Relaxed surfaces of SrPd5Sn3 (Cmcm)

Miller indices refer to the conventional cell with roughly a = 4.2 Å, b = 13.9 Å, c = 13.5 Å. A slab's termination, or an adsorbate's site, needn't be the most stable one. Unless it was free, the lattice is the bulk crystal's, which may come from another functional.

A (133) slab (50 Pd, 30 Sn and 10 Sr atoms), relaxed in r2SCAN+rVV10 with the first 31 atoms held:
90
Lattice="9.2289 0 0 -0.9694 16.1745 0 0 0 27.9183" pbc="T T F"
Pd 0 10.967 12.143
Sn 2.626 11.659 12.127
Sn 6.603 10.275 12.159
Pd 8.315 8.289 12.661
Sr 4.406 14.6 12.738
Sn 6.348 1.78 12.75
Pd 8.443 3.516 12.874
Pd 1.967 9.19 13.068
Sn 8.126 14.272 13.215
Pd 0.914 15.981 13.235
Pd 3.723 2.012 13.403
Pd 5.562 4.217 13.571
Sn 7.579 5.926 13.59
Pd 4.508 11.008 13.737
Pd 8.231 0.508 13.931
Sn 1.097 2.243 14.055
Sr 2.07 5.597 14.067
Pd 7.389 11.909 14.144
Sn -0.127 9.923 14.647
Sn 3.85 8.539 14.678
Pd 6.476 9.231 14.662
Pd 5.562 6.553 15.18
Sn 3.595 0.044 15.27
Sr 1.653 12.864 15.257
Pd 5.69 1.78 15.393
Pd 8.443 7.454 15.588
Sn 5.373 12.536 15.734
Pd 7.389 14.245 15.754
Pd 0.969 0.276 15.922
Pd 2.809 2.481 16.09
Sn 4.825 4.19 16.109
Sn 2.567 5.331 7.58
Sr 2.179 1.853 8.131
Pd 7.831 3.105 8.142
Sn 5.778 1.58 8.336
Pd 0.052 5.547 8.406
Pd 4.564 6.884 8.403
Pd 1.857 7.66 8.65
Pd 7.683 13.823 8.558
Sn 6.686 5.493 8.729
Sn 3.859 9.366 8.735
Pd 0.969 14.694 8.76
Pd 4.467 3.975 8.866
Pd 3.752 15.411 9.138
Sr 7.928 8.805 9.195
Sn 5.305 13.32 9.324
Sn 0.132 12.121 9.532
Pd 2.753 12.799 9.689
Pd 1.753 10.06 10.15
Sn -0.037 3.595 10.278
Pd 2.093 5.259 10.282
Sr 8.379 0.115 10.37
Pd 4.741 11.014 10.545
Pd 4.644 1.561 10.697
Pd 6.524 3.676 10.789
Sn 1.773 15.951 10.814
Pd 8.219 6.002 10.992
Sn 1.19 7.584 11.165
Pd 7.179 12.758 11.167
Pd 1.795 2.223 11.419
Sn 3.912 3.974 11.514
Sr 4.958 7.242 11.583
Pd 0.899 13.606 11.682
Pd 1.713 9.243 16.301
Sr 8.375 3.903 16.543
Pd 4.423 14.899 16.51
Sn 7.522 0.454 16.58
Pd 4.613 10.163 16.64
Sn 1.152 6.639 17.095
Pd 3.701 7.497 17.165
Sn 6.304 8.2 17.229
Sr 7.942 11.19 17.708
Pd 2.939 4.753 17.78
Pd 2.972 0.008 17.924
Sn -0.138 14.479 17.904
Pd 5.667 5.75 18.171
Pd 4.658 12.478 18.231
Pd 2.002 13.199 18.343
Sn 2.663 10.654 18.376
Pd 6.477 14.596 18.381
Pd 9.185 0.681 18.554
Sn 1.889 2.464 18.598
Pd 8.296 7.357 18.562
Sr 5.516 2.213 18.866
Pd 1.666 8.31 19.058
Sn 3.932 14.863 19.185
Pd 8.687 3.082 19.51
Pd 0.936 5.496 19.498
Sn 3.52 6.519 19.725
Sn 7.509 5.304 19.932

A (132) slab (40 Pd, 24 Sn and 8 Sr atoms), relaxed in r2SCAN+rVV10 with the first 30 atoms held:
72
Lattice="9.2289 0 0 -3.7226 14.6567 0 0 0 26.2733" pbc="T T F"
Pd 5.562 5.698 11.237
Sn -0.127 11.504 11.316
Sr 1.653 14.507 11.412
Pd 3.723 3.497 11.451
Sr 2.07 7.144 11.489
Pd 6.476 10.825 11.451
Sn 3.85 10.146 11.585
Pd 1.883 1.296 11.664
Sn 5.373 14.265 11.939
Sn 1.097 3.837 12.053
Pd 8.231 2.106 12.23
Pd 5.562 8.276 12.421
Pd -0.786 9.234 12.668
Pd 1.755 11.14 13.013
Pd 4.636 12.098 13.26
Pd 5.69 3.611 13.451
Sn 3.595 1.879 13.628
Sn 4.825 6.108 13.742
Pd 2.809 4.421 14.017
Sn 6.348 10.227 14.096
Pd 0.969 2.22 14.23
Pd 3.723 9.548 14.23
Sr -1.1 13.23 14.192
Sr -0.684 5.867 14.269
Pd 8.359 0.018 14.444
Sn 1.097 8.869 14.365
Sn 2.62 12.988 14.719
Sn 7.573 2.56 14.833
Pd 5.478 0.829 15.01
Pd 2.809 6.999 15.201
Sn -0.266 4.423 7.928
Pd 5.076 0.002 8.304
Sn 1.023 8.63 8.252
Sn 2.672 12.484 8.371
Pd 1.687 6.135 8.456
Pd -0.99 6.939 8.55
Pd 6.439 4.81 8.703
Sn -2.638 11.513 8.726
Pd 0.006 12.213 8.777
Sr 8.289 1.043 8.866
Sr 5.159 8.254 8.948
Pd 4.735 2.535 8.956
Sn 2.715 0.855 9.163
Sn 3.849 5.015 9.156
Pd 1.679 3.366 9.437
Pd -0.977 9.58 9.652
Pd 1.954 10.452 9.876
Pd 4.5 12.389 10.193
Pd -1.874 13.383 10.468
Pd -0.709 4.87 10.583
Sn 6.381 3.196 10.855
Sn -1.554 7.338 11.057
Pd 5.737 7.978 15.48
Pd -1.007 9.914 15.79
Pd 1.967 10.803 16.036
Pd 3.055 2.207 16.207
Sn 1.985 4.622 16.452
Sn 0.812 0.748 16.553
Sr 5.136 12.117 16.806
Pd -0.213 3.222 16.865
Sr 5.581 4.64 16.903
Pd 7.457 0.877 16.964
Pd 0.935 8.362 16.986
Sn 3.591 8.91 16.978
Pd 1.924 13.403 17.174
Pd -0.791 14.169 17.265
Sn -1.633 7.875 17.371
Sn -0.064 11.684 17.446
Pd -0.09 5.831 17.459
Sn 4.946 1.214 17.734
Pd 2.697 6.548 18.01
Pd 5.248 7.39 18.231

A (114) slab (50 Pd, 30 Sn and 10 Sr atoms), relaxed in r2SCAN+rVV10 with the first 31 atoms held:
90
Lattice="7.162 0 0 -2.4318 20.6405 0 0 0 27.4954" pbc="T T F"
Sn 1.018 2.06 11.93
Pd 2.535 4.321 11.983
Pd 3.444 1.261 12.112
Sn 4.961 3.522 12.164
Sn 3.384 13.104 12.787
Sr 5.032 6.934 12.907
Sn 0.944 17.091 13.044
Pd 2.36 19.323 13.015
Pd 3.718 10.419 13.093
Pd 1.188 8.73 13.246
Pd 5.979 1.285 13.319
Pd 1.183 11.606 13.319
Pd 1.177 14.481 13.392
Pd -1.353 12.792 13.545
Pd 0.005 3.888 13.623
Sn 1.421 6.12 13.594
Sr 4.495 16.278 13.731
Sn -1.018 10.107 13.851
Pd 1.353 1.31 14.527
Sn 4.566 19.689 14.474
Sn 3.778 0.51 14.708
Pd -0.17 18.89 14.655
Sn 2.201 10.093 15.331
Sr 3.849 3.922 15.451
Pd 2.535 7.407 15.637
Sn -0.239 14.08 15.588
Pd 1.177 16.312 15.559
Pd 0.005 5.718 15.79
Pd 0 8.594 15.863
Pd -0.005 11.47 15.936
Pd 2.365 18.914 15.863
Sn -1.298 19.335 7.513
Pd 0.324 5.072 7.761
Sr -0.231 13.757 8.013
Sn 6.342 2.794 8.115
Pd 3.967 15.069 8.1
Pd -0.874 16.854 8.338
Pd 6.334 0.155 8.35
Sn 3.555 12.495 8.409
Pd 1.061 19.003 8.545
Pd 1.418 7.735 8.589
Sn 1.678 16.389 8.554
Pd 3.808 18.043 8.608
Pd 3.243 9.879 8.692
Sr 2.775 1.762 8.818
Sn 2.33 5.222 9.341
Sn 6.298 6.658 9.418
Pd 4.747 4.425 9.6
Pd 3.886 7.346 9.782
Sr 5.95 10.076 10.388
Sn 4.656 16.123 10.36
Pd 5.917 1.775 10.503
Pd 4.944 13.386 10.55
Sn 2.413 20.043 10.492
Pd 0.094 4.254 10.641
Pd 2.412 14.556 10.559
Pd 2.421 11.741 10.672
Pd -0.015 15.812 10.918
Pd 2.411 17.42 10.939
Sn 2.462 9.163 11.045
Pd 1.147 6.852 11.15
Sr -1.176 19.27 11.114
Sn 0.227 13.126 11.309
Pd 6.012 0.845 16.134
Pd 4.632 9.772 16.109
Sn 0.183 3.114 16.159
Sn 4.971 7.06 16.297
Sr 3.365 13.238 16.274
Sn 3.444 16.664 16.902
Pd 4.92 18.966 17.071
Pd -1.289 15.872 17.194
Sn 0.185 18.124 17.367
Sr 2.355 0.949 17.883
Pd 1.458 4.446 17.991
Sn 0.878 7.08 18.02
Pd 0.179 13.14 18.133
Pd 5.689 2.624 18.22
Pd 5.898 5.414 18.229
Sn -1.249 10.883 18.212
Pd 1.248 15.765 18.336
Pd 3.392 6.638 18.388
Pd 5.71 8.303 18.461
Sn 3.437 20.637 18.611
Sr 2.436 10.105 18.712
Pd 2.443 18.264 18.716
Sn 3.761 4.126 19.101
Pd 4.637 12.956 19.167
Pd 3.827 15.707 19.315
Sn 2.211 13.668 19.71
Sn -0.868 15.022 19.746

A (134) slab (50 Pd, 30 Sn and 10 Sr atoms), relaxed in r2SCAN+rVV10 with the first 30 atoms held:
90
Lattice="9.2289 0 0 1.7837 18.0867 0 0 0 26.7257" pbc="T T F"
Pd 1.755 1.271 11.424
Pd 8.315 4.994 11.584
Sn 3.85 2.973 11.788
Sn 1.103 6.684 11.841
Pd 4.721 9.988 11.779
Sr 7.159 15.392 12.206
Sr 4.823 6.292 12.267
Sn 1.65 15.001 12.632
Sn 6.348 0.625 12.685
Pd 7.262 11.696 12.694
Pd 3.667 16.69 12.889
Pd 8.443 2.327 13.049
Pd 10.143 12.532 13.223
Sn 6.603 9.12 13.282
Pd 3.723 0.764 13.363
Pd 9.229 9.807 13.363
Sn 2.626 10.495 13.444
Pd 8.315 7.083 13.503
Pd 10.015 17.288 13.677
Pd 5.562 2.925 13.836
Sn 1.097 0.903 14.041
Pd 1.967 7.919 14.032
Sn 7.579 4.614 14.094
Sr 2.07 4.222 14.52
Sr 4.406 13.323 14.458
Pd 4.508 9.626 14.947
Sn 8.126 12.931 14.885
Sn 5.379 16.642 14.938
Pd 10.143 14.62 15.142
Pd 5.69 0.257 15.301
Sn 2.597 4.905 8.11
Sr 2.191 1.434 8.165
Sn 5.755 1.055 8.303
Pd 7.735 2.668 8.308
Pd 3.558 15.936 8.347
Sn 2.834 13.335 8.69
Sn 8.084 14.573 8.737
Pd 6.551 16.682 8.817
Pd 9.283 4.989 8.911
Pd 5.485 14.079 8.978
Pd 4.582 6.385 9.127
Pd 4.706 11.349 9.094
Pd 4.484 3.391 9.178
Sn 6.688 4.939 9.31
Pd 1.879 7.082 9.394
Sn 3.847 8.886 9.515
Pd 7.402 12.24 9.714
Sr 10.152 17.294 10.037
Sr 7.767 8.227 10.063
Pd 9.953 13.792 10.379
Sn 9.137 2.732 10.45
Sn 4.491 17.03 10.456
Pd 4.625 0.72 10.634
Pd 2.029 4.433 10.763
Sn 9.366 11.191 10.963
Pd 2.723 11.867 11.048
Pd 3.596 14.594 10.983
Pd 6.486 2.821 11.063
Pd 1.858 9.163 11.275
Sn 5.326 12.624 11.277
Sn 3.903 6.99 15.449
Pd 7.371 10.452 15.451
Pd 5.633 5.021 15.743
Pd 6.506 7.748 15.678
Pd 2.743 16.794 15.663
Sn 9.092 8.424 15.763
Pd 7.2 15.181 15.963
Pd 2.82 0.808 16.091
Sn 4.738 2.585 16.27
Pd 8.505 5.823 16.346
Sn 9.321 16.883 16.276
Sr 8.305 2.321 16.689
Sr 1.462 11.387 16.662
Pd 1.827 7.375 17.011
Sn 5.382 10.728 17.211
Pd 7.35 12.533 17.332
Sn 2.541 14.676 17.416
Pd 4.745 16.224 17.548
Pd 4.523 8.266 17.632
Pd 4.647 13.229 17.599
Pd 3.743 5.536 17.748
Pd 9.175 14.626 17.814
Pd 2.678 2.933 17.909
Sn 1.145 5.042 17.989
Sn 6.394 6.28 18.036
Sn 1.69 0.473 18.423
Pd 5.67 3.679 18.378
Pd 10.723 16.947 18.418
Sr 5.254 0.094 18.561
Sn 6.632 14.71 18.616

A (021) slab (40 Pd, 24 Sn and 8 Sr atoms), relaxed in r2SCAN+rVV10 with the first 22 atoms held:
72
Lattice="8.2314 0 0 2.0578 14.9814 0 0 0 27.5971" pbc="T T F"
Pd 2.058 13.617 12.37
Pd 6.174 13.617 12.37
Sn 4.116 3.412 12.5
Sn 8.231 3.412 12.5
Sn 2.058 10.934 12.561
Sn 6.174 10.934 12.561
Pd 2.058 5.187 12.673
Pd 6.174 5.187 12.673
Sr 4.116 8.224 13.346
Sr 8.231 8.224 13.346
Pd 4.116 12.203 13.799
Pd 8.231 12.203 13.799
Sr 2.058 1.199 14.251
Sr 6.174 1.199 14.251
Pd 4.116 4.236 14.925
Pd 8.231 4.236 14.925
Sn 2.058 13.471 15.036
Sn 6.174 13.471 15.036
Sn 2.058 6.012 15.097
Sn 6.174 6.012 15.097
Pd 2.058 10.788 15.227
Pd 6.174 10.788 15.227
Pd 2.058 8.664 7.987
Sn 4.126 10.305 8.608
Sn 8.216 10.312 8.615
Sr 6.19 13.149 8.764
Sr 2.039 13.163 8.765
Pd 6.174 1.007 8.904
Sn 4.148 2.776 8.869
Sn 8.197 2.779 8.87
Pd 2.056 1.056 8.96
Pd 8.407 7.974 9.935
Pd 3.932 7.986 9.959
Sn 2.059 6.206 10.07
Pd 6.176 9.689 10.267
Pd 2.047 9.904 10.302
Pd 4.344 5.055 10.389
Pd 8.005 5.056 10.401
Pd 2.059 3.31 10.614
Sn 6.171 6.941 10.614
Pd 6.174 3.03 10.794
Pd 4.15 11.724 10.95
Pd 8.193 11.776 10.951
Pd 4.049 1.18 11.102
Pd 8.299 1.181 11.101
Sn 4.115 14.446 11.051
Sn 8.232 14.562 11.075
Pd 1.991 8.242 16.497
Pd 6.241 8.243 16.495
Sn 4.115 9.843 16.522
Sn 8.232 9.959 16.546
Pd 4.154 12.629 16.646
Pd 8.197 12.681 16.647
Pd 4.116 6.393 16.803
Sn 4.119 2.482 16.983
Pd 8.231 6.114 16.983
Pd 2.284 4.367 17.196
Pd 5.946 4.369 17.208
Pd 2.069 14.501 17.295
Pd 6.171 14.716 17.33
Sn 8.23 3.217 17.527
Pd 6.358 1.438 17.638
Pd 1.882 1.449 17.662
Pd 8.233 8.368 18.637
Sn 2.092 6.645 18.727
Sn 6.141 6.648 18.728
Pd 4.115 8.416 18.693
Sr 2.077 11.242 18.832
Sr 6.157 11.256 18.833
Sn 4.131 14.093 18.983
Sn 8.221 14.1 18.989
Pd 8.231 0.76 19.611

A (135) slab (60 Pd, 36 Sn and 12 Sr atoms), relaxed in r2SCAN+rVV10 with the first 40 atoms held:
108
Lattice="9.2289 0 0 4.5368 20.2821 0 0 0 27.6895" pbc="T T F"
Sr 9.912 16.732 11.718
Pd 10.015 13.005 11.793
Sn 3.85 2.128 11.932
Pd 8.315 4.16 11.954
Pd 11.068 8.33 12.084
Sn 9.356 10.379 12.091
Sn 4.403 16.295 12.098
Pd 2.753 11.053 12.248
Sn 10.332 5.811 12.397
Sn 5.379 11.727 12.404
Pd 3.667 13.776 12.411
Pd 6.42 17.946 12.542
Sn 10.885 19.978 12.563
Pd 4.721 9.102 12.703
Sr 4.823 5.374 12.778
Pd 8.443 1.347 13.114
Pd 8.259 20.04 13.252
Pd 12.768 18.452 13.391
Sr 7.159 14.425 13.727
Pd 7.262 10.697 13.802
Sn 5.634 20.103 13.941
Pd 5.562 1.853 13.963
Pd 8.315 6.023 14.093
Sn 6.603 8.072 14.1
Sn 10.879 13.988 14.107
Pd 9.229 8.746 14.257
Sn 7.579 3.504 14.406
Sn 2.626 9.42 14.413
Pd 10.143 11.469 14.42
Pd 3.667 15.639 14.55
Sn 8.132 17.671 14.572
Pd 1.967 6.794 14.712
Sr 2.07 3.067 14.786
Pd 10.227 19.321 15.122
Pd 5.506 17.733 15.261
Pd 10.015 16.145 15.4
Sr 4.406 12.118 15.736
Pd 4.508 8.39 15.811
Sn 12.109 17.796 15.95
Pd 7.346 19.828 15.972
Sn 5.705 14.988 7.96
Pd 5.964 17.632 8.039
Pd 7.664 13.208 8.111
Sn 10.96 16.364 8.136
Sr 2.223 0.96 8.178
Sn 5.86 0.774 8.347
Sn 6.475 10.897 8.336
Pd 7.978 2.213 8.42
Sn 2.511 4.487 8.411
Pd 8.319 16.03 8.527
Pd 9.626 18.509 8.59
Pd 10.227 14.024 8.964
Sr 10.615 9.988 9.064
Pd 4.41 2.832 9.391
Pd 9.271 4.532 9.353
Sn 6.688 4.291 9.638
Pd 4.504 5.637 9.743
Pd 3.589 15.372 9.666
Sr 12.908 18.949 9.839
Pd 1.792 6.592 9.915
Sn 2.953 12.762 10.018
Pd 4.59 10.578 10.085
Pd 5.527 13.283 10.117
Sn 7.326 18.436 10.059
Sn 3.954 8.081 10.359
Pd 4.588 0.028 10.546
Sn 8.093 14.096 10.5
Pd 6.333 16.021 10.453
Sn 9.261 2.077 10.642
Pd 7.504 11.433 10.702
Sr 7.649 7.529 10.831
Pd 2.129 3.797 11.038
Pd 6.525 2.014 11.129
Pd 1.787 0.351 11.354
Sn 3.918 5.708 15.998
Pd 5.65 3.728 16.089
Sn 8.038 11.742 16.054
Pd 6.512 6.452 16.339
Sn 4.727 1.261 16.376
Pd 7.38 9.163 16.398
Sn 9.095 7.104 16.491
Pd 10.159 13.244 16.584
Sn 5.411 15.43 16.567
Sr 8.292 0.965 16.716
Pd 8.497 4.457 16.791
Pd 12.009 15.204 17.077
Pd 7.535 16.988 17.113
Pd 7.271 13.885 17.404
Pd 1.823 5.869 17.569
Sr 10.615 10.044 17.683
Pd 2.585 1.354 18.012
Pd 3.734 3.949 18.092
Sn 9.403 15.414 18.08
Pd 4.217 17.325 18.146
Sn 5.371 9.223 18.18
Sn 6.117 19.09 18.17
Sn 1.128 3.473 18.341
Pd 4.506 6.717 18.321
Pd 7.321 11.029 18.448
Sr 9.826 18.805 18.399
Sn 6.376 4.735 18.518
Pd 5.737 2.095 18.564
Pd 4.607 11.643 18.897
Sn 11.762 13.184 18.96
Pd 4.774 14.568 18.952
Pd 9.187 12.941 19.169
Pd 11.509 15.8 19.607
Sn 6.64 13.073 19.941

A (011) slab (60 Pd, 36 Sn and 12 Sr atoms), relaxed in r2SCAN+rVV10 with the first 40 atoms held:
108
Lattice="8.2314 0 0 0 19.1212 0 0 0 29.7346" pbc="T T F"
Pd 2.058 0.284 12.478
Pd 6.174 0.284 12.478
Pd 0 9.844 12.478
Pd 4.116 9.844 12.478
Sn 0 1.88 13.246
Sn 4.116 1.88 13.246
Sr 2.058 15.49 13.318
Sr 6.174 15.49 13.318
Pd 2.058 8.066 13.416
Pd 6.174 8.066 13.416
Pd 0 12.397 13.648
Pd 4.116 12.397 13.648
Sn 0 6.461 13.834
Sn 4.116 6.461 13.834
Sn 2.058 10.66 14.051
Sn 6.174 10.66 14.051
Pd 0 18.521 14.283
Pd 4.116 18.521 14.283
Pd 0 3.961 14.74
Pd 4.116 3.961 14.74
Pd 2.058 1.529 14.995
Pd 6.174 1.529 14.995
Pd 2.058 6.091 15.451
Pd 6.174 6.091 15.451
Sn 0 13.952 15.683
Sn 4.116 13.952 15.683
Sn 2.058 18.15 15.901
Sn 6.174 18.15 15.901
Pd 2.058 12.214 16.086
Pd 6.174 12.214 16.086
Pd 0 16.545 16.319
Pd 4.116 16.545 16.319
Sr 0 9.121 16.416
Sr 4.116 9.121 16.416
Sn 2.058 3.61 16.488
Sn 6.174 3.61 16.488
Pd 0 5.206 17.256
Pd 4.116 5.206 17.256
Pd 2.058 14.767 17.256
Pd 6.174 14.767 17.256
Pd 8.225 14.264 7.855
Sn 2.038 15.931 8.233
Sn 6.222 15.998 8.284
Pd 6.18 4.325 8.736
Sn 3.972 5.748 8.928
Sn 0.148 5.764 8.924
Pd 2.068 7.433 9.019
Sr 0.009 11.083 9.04
Sn 6.163 1.724 9.075
Pd 0.47 3.217 9.1
Pd 3.662 3.2 9.113
Sr 4.106 11.048 9.124
Sn 2.056 1.139 9.179
Pd 6.17 7.104 9.211
Pd 2.058 13.671 9.605
Pd 6.169 13.674 9.586
Pd 4.133 15.788 9.896
Pd 6.183 18.09 9.929
Pd 8.216 15.815 10.101
Pd 2.06 17.823 10.079
Pd 4.204 1.039 10.69
Pd 8.134 1.072 10.68
Sn 6.182 9.003 10.915
Sn 2.048 9.068 10.945
Pd 0.032 7.241 11.221
Pd 4.084 7.248 11.221
Sn 8.218 13.444 11.266
Sn 4.126 13.5 11.267
Pd 6.162 11.665 11.523
Pd 2.069 11.714 11.568
Sr 2.056 4.294 11.658
Sr 6.175 4.412 11.7
Sn 4.167 17.704 11.691
Sn 8.194 17.77 11.734
Sr 0.001 1.078 18.03
Sn 2.021 6.842 18
Sn 6.225 6.908 18.043
Sr 4.115 1.193 18.078
Pd 4.128 12.899 18.171
Pd 8.219 12.945 18.209
Sn 6.184 11.113 18.469
Sn 2.046 11.168 18.468
Pd 2.089 17.373 18.511
Pd 6.145 17.36 18.516
Sn 4.104 15.546 18.789
Sn 0.013 15.607 18.821
Pd 6.259 4.453 19.045
Pd 1.963 4.42 19.053
Pd 2.042 8.796 19.634
Pd 4.119 6.788 19.655
Pd 0.01 6.522 19.805
Pd 6.191 8.824 19.837
Pd 4.116 10.937 20.129
Pd 8.228 10.938 20.149
Pd 0 17.504 20.528
Pd 2.531 2.276 20.631
Pd 5.717 2.29 20.621
Sn 4.114 4.356 20.563
Sr 6.165 13.566 20.608
Sn 8.222 3.769 20.657
Sr 2.067 13.524 20.697
Pd 4.124 17.188 20.709
Sn 2.204 18.852 20.809
Sn 6.035 18.864 20.806
Pd 0.006 1.169 20.996
Sn 0.049 8.613 21.45
Sn 4.095 8.68 21.503
Pd 2.052 10.347 21.881

A (115) slab (50 Pd, 30 Sn and 10 Sr atoms), relaxed in r2SCAN+rVV10 with the first 33 atoms held:
90
Lattice="7.162 0 0 -1.2492 23.7886 0 0 0 26.2414" pbc="T T F"
Pd 1.353 0.357 11.11
Sn 2.529 23.331 11.205
Sn 0.944 16.207 11.324
Sn 6.144 9.176 11.379
Pd 5.809 11.878 11.362
Pd 1.177 13.575 11.391
Pd 2.36 18.429 11.534
Sr 4.495 15.324 11.92
Pd 3.548 20.984 12.114
Sr 3.849 2.856 12.308
Pd 4.735 23.539 12.694
Pd 0.005 4.605 12.838
Sn 2.201 9.004 12.849
Sn 0.239 1.973 12.905
Pd 2.535 6.301 12.866
Sn 4.566 18.637 13.023
Pd -0.17 17.823 13.118
Pd 0 7.457 13.218
Pd -1.079 20.879 13.317
Sn 1.347 20.065 13.412
Sn -0.239 12.94 13.531
Sn 4.961 5.91 13.586
Pd 4.627 8.612 13.569
Pd -0.005 10.308 13.598
Pd 1.177 15.163 13.741
Sr 3.313 12.058 14.127
Pd 2.365 17.718 14.321
Sr 1.418 23.378 14.515
Pd 3.553 20.273 14.902
Pd 5.985 1.339 15.045
Pd 1.353 3.035 15.073
Sn 1.018 5.737 15.056
Sn 4.969 22.495 15.112
Sr 5.605 10.129 8.135
Pd 0.215 4.303 8.262
Sn 4.515 15.747 8.293
Sn 2.227 8.883 8.425
Pd 2.662 11.445 8.371
Sn 5.18 2.802 8.487
Pd 2.15 6.272 8.464
Sn 0.972 1.681 8.701
Pd 4.974 13.182 8.817
Pd 3.42 0.917 9.012
Sn 0.335 12.661 9.005
Pd 2.805 3.671 9.092
Pd 2.467 14.257 9.055
Pd -0.248 15.294 9.223
Pd 2.373 16.973 9.186
Sn 2.518 19.603 9.203
Pd 3.565 21.945 9.257
Sr 6.076 18.628 9.834
Pd 5.986 0.595 9.933
Sr 4.95 6.105 10.104
Pd 6.824 3.114 10.626
Pd 1.184 7.847 10.62
Pd 3.685 9.513 10.625
Sn 1.386 5.204 10.7
Sn 3.359 12.245 10.732
Sn 5.748 21.963 10.714
Pd 1.13 10.695 10.817
Pd 1.014 21.067 10.912
Sn 3.432 15.368 15.139
Pd 5.853 14.519 15.344
Pd 4.907 17.636 15.532
Pd 6.023 4.209 15.577
Sn 3.799 2.656 15.706
Sn 5.763 9.665 15.715
Sn 0.169 16.743 15.73
Pd 3.472 5.375 15.795
Pd 5.987 7.051 15.844
Pd 0.146 11.797 15.974
Sr 2.177 8.775 16.225
Pd 1.234 14.335 16.455
Sr -0.124 20.088 16.597
Pd 2.411 16.764 17.114
Pd 4.59 11.428 17.238
Sn 3.431 19.116 17.245
Pd 3.524 21.75 17.241
Pd -0.995 23.43 17.203
Pd 4.698 0.681 17.395
Sn 6.83 2.269 17.424
Pd 3.812 14.17 17.437
Pd 2.192 1.759 17.641
Sn 2.148 12.138 17.681
Sn 6.28 13.453 17.834
Pd 4.723 8.705 17.865
Pd 4.514 3.522 18.036
Sn 4.868 6.1 18.017
Sn 1.395 22.982 18.151
Sr 1.539 4.81 18.297

A (152) slab (50 Pd, 30 Sn and 10 Sr atoms), relaxed in r2SCAN+rVV10:
90
Lattice="12.3664 0 0 -5.5176 14.0795 0 0 0 25.9389" pbc="T T F"
Sn 6.403 11.535 8.283
Pd 4.038 0.313 8.387
Sn 2.791 5.424 8.431
Sr 4.838 8.309 8.408
Pd 1.729 12.095 8.398
Sn 1.442 1.073 8.537
Pd 0.724 3.718 8.503
Sn 8.027 4.255 8.51
Pd 5.429 4.928 8.637
Pd 3.43 2.846 8.694
Sn -0.789 11.935 8.712
Pd -3.406 12.397 8.774
Pd 7.546 6.815 8.914
Sn -2.619 8.259 8.86
Pd -2.182 5.732 9.043
Pd 4.17 12.833 9.18
Sr 6.97 0.958 9.504
Pd 7.582 9.522 9.681
Pd 6.793 13.537 10.036
Sn 2.865 10.715 10.275
Sr 1.005 7.735 10.398
Pd -1.977 10.295 10.362
Pd 9.466 3.328 10.529
Sn -0.555 4.632 10.66
Sn 10.219 0.804 10.794
Pd 0.232 2.061 10.796
Sn 4.77 3.477 10.808
Pd 2.137 4.192 10.811
Pd 4.162 6.14 10.807
Pd 5.515 11.119 10.862
Pd 6.998 4.937 10.995
Pd 0.571 11.92 11.042
Sn 6.464 7.523 11.188
Sn -4.198 11.611 11.187
Sr 3.434 0.275 11.439
Pd 4.137 8.793 11.682
Pd 3.493 12.734 12.041
Sr -2.51 6.998 12.377
Sn -0.545 9.975 12.496
Pd 7.025 9.61 12.647
Pd 6.067 2.398 12.759
Sn 1.199 13.871 12.82
Sn 8.334 3.872 12.894
Pd 0.739 5.404 12.895
Pd 8.965 1.271 13.044
Sn 1.37 2.803 13.045
Pd 11.035 3.338 12.969
Pd 2.093 10.377 12.969
Sn 2.988 6.883 13.119
Pd 3.637 4.277 13.18
Pd -2.838 11.145 13.292
Sn 4.731 10.78 13.443
Sr 6.697 13.757 13.561
Pd 0.693 8.021 13.898
Pd 0.05 11.961 14.257
Sr 6.271 6.4 14.5
Sn 8.384 9.144 14.752
Sn -2.278 13.231 14.75
Pd 2.706 1.739 14.944
Pd 3.616 8.835 14.897
Pd 5.542 0.535 15.131
Pd 7.567 2.483 15.128
Sn 4.934 3.198 15.131
Pd 9.472 4.614 15.143
Sn -0.515 5.871 15.145
Pd -1.329 9.635 15.077
Sn 10.259 2.043 15.278
Pd 0.238 3.347 15.41
Sr 3.182 13.02 15.541
Pd 6.163 10.46 15.577
Sn 1.322 10.039 15.664
Pd -2.607 7.218 15.903
Pd -3.396 11.232 16.258
Sr 2.734 5.717 16.435
Pd 0.017 7.922 16.759
Pd 11.886 0.943 16.896
Pd -3.36 13.94 17.025
Sn 6.805 12.496 17.078
Pd 6.274 3.83 17.245
Pd 7.592 8.358 17.165
Sn 4.975 8.819 17.227
Pd 4.275 1.747 17.302
Sn 1.677 2.42 17.429
Pd 8.98 2.957 17.436
Sn 8.262 5.602 17.402
Sn 6.913 1.251 17.508
Pd 2.458 8.659 17.541
Sr -0.652 12.445 17.531
Pd 5.666 6.362 17.552
Sn -2.217 9.219 17.656
